Relaxed structures: P63mc AlN(0001)A on P63/mmc WS2(0001)

4 cells of AlN(0001)A on 4 of WS2(0001), with [1-210] along [11-20]; the film is strained by +2.1% and +2.1% in the plane and −1.3% along its normal. The learned potential PET-MAD placed the film on the substrate, for up to three pairs of terminations. DFT then relaxed up to 6 Å on each side of the interface, with the rest of the substrate held and the rest of the film rigid, and the same atoms of each slab alone.

The interface (36 Al, 36 N, 32 S and 16 W atoms), relaxed in r2SCAN+rVV10:
120
Lattice="6.3348 0 0 -3.1674 5.4861 0 0 0 57.6" pbc="T T F"
S 1.585 0.913 6.591
S 4.752 0.913 6.591
S 0.001 3.656 6.591
S 3.169 3.656 6.591
W -0.001 1.827 8.152
W 3.167 1.827 8.152
W -1.584 4.57 8.152
W 1.583 4.57 8.152
S 1.584 0.914 9.714
S 4.751 0.914 9.714
S 0 3.657 9.714
S 3.168 3.657 9.714
S 0 1.829 12.767
S 3.167 1.829 12.767
S -1.584 4.572 12.767
S 1.584 4.572 12.767
W 1.584 0.914 14.329
W 4.751 0.914 14.329
W 0 3.657 14.329
W 3.167 3.657 14.329
S 0 1.829 15.891
S 3.167 1.829 15.891
S -1.584 4.572 15.891
S 1.584 4.572 15.891
S 1.584 0.914 18.977
S 4.751 0.914 18.977
S 0 3.657 18.977
S 3.167 3.657 18.977
W 0 1.829 20.539
W 3.167 1.829 20.539
W -1.584 4.572 20.539
W 1.584 4.572 20.539
S 1.584 0.914 22.101
S 4.751 0.914 22.101
S 0 3.657 22.101
S 3.167 3.657 22.101
S 6.31 0.012 25.129
S -1.609 2.801 25.304
S 1.498 2.79 25.335
S -0.065 5.476 25.304
W -0.108 1.684 26.835
W 3.15 1.837 26.821
W 1.653 4.735 26.835
W -1.749 4.665 26.864
S 1.502 2.788 28.185
S 3.092 0.031 28.442
S 4.685 2.79 28.442
S 6.273 0.034 28.622
N 1.568 2.749 29.794
Al 1.617 1.007 30.92
Al 3.101 3.579 30.92
Al 0.148 3.571 30.998
Al 4.799 0.885 31.343
N -1.537 4.542 31.401
N 3.228 1.792 31.623
N 0.02 1.786 31.666
N 1.63 4.574 31.667
Al -1.548 4.55 33.397
Al 0.048 1.809 33.548
Al 3.192 1.813 33.524
Al 1.623 4.538 33.548
N 1.623 0.876 34.039
N 0.024 3.642 34.042
N 3.219 3.64 34.039
N 4.784 0.894 34.052
Al 1.621 0.891 35.952
Al 4.788 0.891 35.952
Al 0.037 3.634 35.952
Al 3.205 3.634 35.952
N 0.037 1.806 36.502
N 3.205 1.806 36.502
N -1.546 4.549 36.502
N 1.621 4.549 36.502
Al 0.037 1.805 38.406
Al 3.205 1.805 38.406
Al -1.546 4.549 38.406
Al 1.621 4.549 38.406
N 1.621 0.891 38.956
N 4.788 0.891 38.956
N 0.037 3.634 38.956
N 3.205 3.634 38.956
Al 1.621 0.891 40.859
Al 4.788 0.891 40.859
Al 0.037 3.634 40.859
Al 3.205 3.634 40.859
N 0.037 1.806 41.409
N 3.205 1.806 41.409
N -1.546 4.549 41.409
N 1.621 4.549 41.409
Al 0.037 1.805 43.313
Al 3.205 1.805 43.313
Al -1.546 4.549 43.313
Al 1.621 4.549 43.313
N 1.621 0.891 43.863
N 4.788 0.891 43.863
N 0.037 3.634 43.863
N 3.205 3.634 43.863
Al 1.621 0.891 45.767
Al 4.788 0.891 45.767
Al 0.037 3.634 45.767
Al 3.205 3.634 45.767
N 0.037 1.806 46.317
N 3.205 1.806 46.317
N -1.546 4.549 46.317
N 1.621 4.549 46.317
Al 0.008 1.787 48.218
Al 3.234 1.787 48.217
Al -1.546 4.546 48.188
Al 1.621 4.582 48.217
N 4.789 0.89 48.728
N 1.622 0.858 48.759
N 0.012 3.648 48.761
N 3.232 3.649 48.761
Al 1.622 1.157 50.608
Al 0.271 3.497 50.609
Al 2.971 3.498 50.609
Al 4.789 0.89 50.689
N 0.017 1.79 51.104
N 3.227 1.79 51.102
N 1.621 4.572 51.104

The strained slab of P63mc AlN(0001)A alone (36 Al and 36 N atoms), relaxed in r2SCAN+rVV10:
72
Lattice="6.3348 0 0 -3.1674 5.4861 0 0 0 34.56" pbc="T T F"
N 1.579 2.743 6.635
Al 1.579 1.143 7.69
Al 0.193 3.543 7.689
Al 2.965 3.543 7.69
N -1.588 4.571 8.062
Al 4.747 0.914 8.389
N -0.036 1.81 8.499
N 3.195 1.81 8.499
N 1.579 4.608 8.499
Al -1.588 4.572 10.121
Al 0.027 1.846 10.365
Al 3.133 1.846 10.364
Al 1.58 4.536 10.364
N 1.58 0.888 10.863
N 4.747 0.914 10.858
N -0.027 3.671 10.863
N 3.186 3.67 10.863
Al 1.58 0.914 12.764
Al 4.748 0.914 12.764
Al -0.004 3.658 12.764
Al 3.164 3.658 12.764
N -0.003 1.829 13.313
N 3.164 1.829 13.313
N -1.587 4.572 13.313
N 1.58 4.572 13.313
Al -0.003 1.829 15.217
Al 3.164 1.829 15.217
Al -1.587 4.572 15.217
Al 1.58 4.572 15.217
N 1.58 0.915 15.767
N 4.748 0.915 15.767
N -0.003 3.658 15.767
N 3.164 3.658 15.767
Al 1.58 0.914 17.671
Al 4.748 0.914 17.671
Al -0.004 3.658 17.671
Al 3.164 3.658 17.671
N -0.003 1.829 18.221
N 3.164 1.829 18.221
N -1.587 4.572 18.221
N 1.58 4.572 18.221
Al -0.003 1.829 20.125
Al 3.164 1.829 20.125
Al -1.587 4.572 20.125
Al 1.58 4.572 20.125
N 1.58 0.915 20.674
N 4.748 0.915 20.674
N -0.003 3.658 20.674
N 3.164 3.658 20.674
Al 1.58 0.914 22.578
Al 4.748 0.914 22.578
Al -0.004 3.658 22.578
Al 3.164 3.658 22.578
N -0.003 1.829 23.128
N 3.164 1.829 23.128
N -1.587 4.572 23.128
N 1.58 4.572 23.128
Al -0.032 1.81 25.029
Al 3.193 1.81 25.029
Al -1.586 4.57 24.999
Al 1.58 4.605 25.029
N 4.748 0.913 25.539
N 1.581 0.882 25.57
N -0.029 3.672 25.572
N 3.191 3.672 25.572
Al 1.581 1.181 27.42
Al 0.23 3.52 27.421
Al 2.93 3.521 27.42
Al 4.748 0.914 27.501
N -0.024 1.813 27.915
N 3.186 1.814 27.914
N 1.58 4.596 27.916

The strained slab of P63mc AlN(0001)A alone (36 Al and 36 N atoms), relaxed in r2SCAN+rVV10:
72
Lattice="6.3348 0 0 -3.1674 5.4861 0 0 0 34.56" pbc="T T F"
Al -0.014 1.865 6.866
Al 1.535 4.548 6.866
Al -1.567 4.55 6.865
N 3.151 5.484 7.045
N -1.535 2.777 7.067
N 1.506 2.776 7.068
N -0.015 5.408 7.067
Al 3.152 0.046 8.918
Al 1.612 2.715 8.916
Al 4.693 2.715 8.918
Al 3.152 5.483 9.036
N -0.015 1.82 9.495
N -1.604 4.572 9.495
N 1.574 4.571 9.496
N 3.152 1.825 9.553
Al -0.015 1.831 11.406
Al 3.152 1.825 11.423
Al -1.594 4.566 11.406
Al 1.564 4.566 11.407
N 1.569 2.74 11.967
N 4.736 2.74 11.967
N -0.015 5.483 11.967
N 3.152 5.483 11.967
Al 1.569 2.74 13.871
Al 4.736 2.74 13.871
Al -0.015 5.483 13.871
Al 3.152 5.483 13.871
N -0.015 1.825 14.421
N 3.153 1.825 14.421
N -1.599 4.568 14.421
N 1.569 4.568 14.421
Al -0.015 1.825 16.325
Al 3.152 1.825 16.325
Al -1.599 4.568 16.325
Al 1.569 4.568 16.325
N 1.569 2.74 16.875
N 4.736 2.74 16.875
N -0.015 5.483 16.875
N 3.152 5.483 16.875
Al 1.569 2.74 18.779
Al 4.736 2.74 18.779
Al -0.015 5.483 18.779
Al 3.152 5.483 18.779
N -0.015 1.825 19.329
N 3.153 1.825 19.329
N -1.599 4.568 19.329
N 1.569 4.568 19.329
Al -0.015 1.825 21.233
Al 3.152 1.825 21.233
Al -1.599 4.568 21.233
Al 1.569 4.568 21.233
N 1.569 2.74 21.782
N 4.736 2.74 21.782
N -0.015 5.483 21.782
N 3.152 5.483 21.782
Al 4.731 2.723 23.669
Al 1.582 2.762 23.693
Al -0.029 5.482 23.688
Al 3.137 5.481 23.672
N -0.002 1.829 24.174
N -1.619 4.551 24.177
N 1.548 4.588 24.184
N 3.153 1.826 24.389
Al 0.031 1.702 26.044
Al -1.69 4.616 26.041
Al 1.67 4.615 26.056
Al 3.179 1.829 26.389
N -3.161 5.475 26.492
N -0.023 5.321 26.73
N -1.432 2.807 26.778
N 1.496 2.792 26.805
Al 0.006 3.644 27.686
